Relaxed crystal structures

HfSn3O5 (I4mm), relaxed in r2SCAN+rVV10:
{"group": "I4mm", "cell": {"a": 5.441, "c": 9.553}, "sites": [["Hf", "2a", 0, 0, 0], ["Sn", "2a", 0, 0, 0.4745], ["Sn", "4b", 0, 0.5, 0.2157], ["O", "2a", 0, 0, 0.8054], ["O", "8c", 0.249, 0.249, 0.0836]]}

HfSn3O5 (P21/c), relaxed in r2SCAN+rVV10:
{"group": "P2_1/c", "cell": {"a": 19.61, "b": 5.267, "c": 5.32, "beta": 92.35}, "sites": [["Hf", "4e", 0.0704, 0.0371, 0.1756], ["Sn", "4e", 0.1869, 0.5253, 0.2007], ["Sn", "4e", 0.3174, 0.0087, 0.2223], ["Sn", "4e", 0.4363, 0.5074, 0.2404], ["O", "4e", 0.0168, 0.3289, 0.3389], ["O", "4e", 0.1177, 0.7507, 0.4273], ["O", "4e", 0.1387, 0.2429, 0.4524], ["O", "4e", 0.3728, 0.75, 0.4808], ["O", "4e", 0.3808, 0.25, 0.4821]]}

HfSn3O5 (P21/c), relaxed in r2SCAN+rVV10:
{"group": "P2_1/c", "cell": {"a": 21.415, "b": 5.098, "c": 5.583, "beta": 94.58}, "sites": [["Hf", "4e", 0.3089, -0.0004, 0.5208], ["Sn", "4e", 0.0542, 0.018, 0.2651], ["Sn", "4e", 0.1851, 0.0053, 0.8176], ["Sn", "4e", 0.4324, -0.0027, 0.2215], ["O", "4e", -0.009, 0.2495, 0.0004], ["O", "4e", 0.3447, 0.312, 0.7323], ["O", "4e", 0.2728, 0.6879, 0.3094], ["O", "4e", 0.3976, 0.6755, 0.0293], ["O", "4e", 0.2208, 0.3229, 0.0126]]}

HfSn3O5 (C2/m), relaxed in r2SCAN+rVV10:
{"group": "C2/m", "cell": {"a": 28.296, "b": 3.412, "c": 6.974, "beta": 121.59}, "sites": [["Hf", "4i", 0.5597, 0, 0.979], ["Sn", "4i", 0.9395, 0, 0.5738], ["Sn", "4i", 0.8167, 0, 0.7297], ["Sn", "4i", 0.3139, 0, 0.1716], ["O", "4i", 0.0343, 0, 0.7697], ["O", "4i", 0.4691, 0, 0.7952], ["O", "4i", 0.9003, 0, 0.7945], ["O", "4i", 0.3571, 0, 0.9645], ["O", "4i", 0.7798, 0, 0.9523]]}

HfSn3O5 (P21/c), relaxed in r2SCAN+rVV10:
{"group": "P2_1/c", "cell": {"a": 38.982, "b": 5.278, "c": 5.318, "beta": 92.35}, "sites": [["Hf", "4e", 0.0285, 0.9584, 0.7649], ["Hf", "4e", 0.0993, 0.0389, 0.1187], ["Sn", "4e", 0.1577, 0.5262, 0.1443], ["Sn", "4e", 0.2234, 0.0075, 0.1666], ["Sn", "4e", 0.2831, 0.5059, 0.1848], ["Sn", "4e", 0.3469, 0.0035, 0.2039], ["Sn", "4e", 0.4066, 0.5031, 0.2219], ["Sn", "4e", 0.4701, 0.0026, 0.241], ["O", "4e", 0.0068, 0.2411, 0.516], ["O", "4e", 0.0549, 0.6655, 0.6084], ["O", "4e", 0.0728, 0.3357, 0.2777], ["O", "4e", 0.1229, 0.7518, 0.3719], ["O", "4e", 0.1337, 0.2428, 0.396], ["O", "4e", 0.2516, 0.75, 0.4252], ["O", "4e", 0.2549, 0.25, 0.4263], ["O", "4e", 0.3759, 0.75, 0.4626], ["O", "4e", 0.3776, 0.25, 0.4632], ["O", "4e", 0.4993, 0.75, 0.4998]]}

HfSn3O5 (P21/c), relaxed in r2SCAN+rVV10:
{"group": "P2_1/c", "cell": {"a": 20.407, "b": 5.287, "c": 5.34, "beta": 93.87}, "sites": [["Hf", "4e", 0.0541, 0.9602, 0.7732], ["Sn", "4e", 0.1881, 0.0352, 0.147], ["Sn", "4e", 0.3251, 0.4965, 0.2048], ["Sn", "4e", 0.4391, -0.0032, 0.2345], ["O", "4e", 0.0143, 0.2406, 0.5211], ["O", "4e", 0.101, 0.6627, 0.6247], ["O", "4e", 0.1436, 0.3483, 0.2994], ["O", "4e", 0.384, 0.2499, 0.4703], ["O", "4e", 0.3801, 0.7502, 0.4692]]}

HfSn3O5 (Pcca), relaxed in r2SCAN+rVV10:
{"group": "Pcca", "cell": {"a": 5.25, "b": 19.685, "c": 5.25}, "sites": [["Hf", "4c", 0, 0.3117, 0.25], ["Sn", "4c", 0, 0.0597, 0.25], ["Sn", "4c", 0, 0.5653, 0.25], ["Sn", "4c", 0, 0.8112, 0.25], ["O", "4d", 0.25, 0, 0.0001], ["O", "8f", 0.2235, 0.3759, 0.4732], ["O", "8f", 0.2236, 0.2476, 0.0265]]}

HfSn3O5 (Pca21), relaxed in r2SCAN+rVV10:
{"group": "Pca2_1", "cell": {"a": 5.273, "b": 43.729, "c": 5.062}, "sites": [["Hf", "4a", 0.9645, 0.0306, 0.757], ["Hf", "4a", 0.036, 0.0828, 0.2442], ["Sn", "4a", 0.5279, 0.1433, 0.2272], ["Sn", "4a", 0.0183, 0.2131, 0.2269], ["Sn", "4a", 0.5179, 0.2723, 0.2265], ["Sn", "4a", 0.4822, 0.3416, 0.7375], ["Sn", "4a", 0.9821, 0.4008, 0.7373], ["Sn", "4a", 0.4818, 0.4704, 0.7375], ["O", "4a", 0.8752, 0.0093, 0.1328], ["O", "4a", 0.261, 0.0511, 1.0003], ["O", "4a", 0.736, 0.0623, 0.0036], ["O", "4a", 0.1291, 0.1035, 0.8747], ["O", "4a", 0.6222, 0.1242, 0.8561], ["O", "4a", 0.1242, 0.2294, 0.8523], ["O", "4a", 0.6245, 0.256, 0.8513], ["O", "4a", 0.3753, 0.3579, 0.1125], ["O", "4a", 0.8753, 0.3845, 0.1115], ["O", "4a", 0.3756, 0.4867, 0.1121]]}
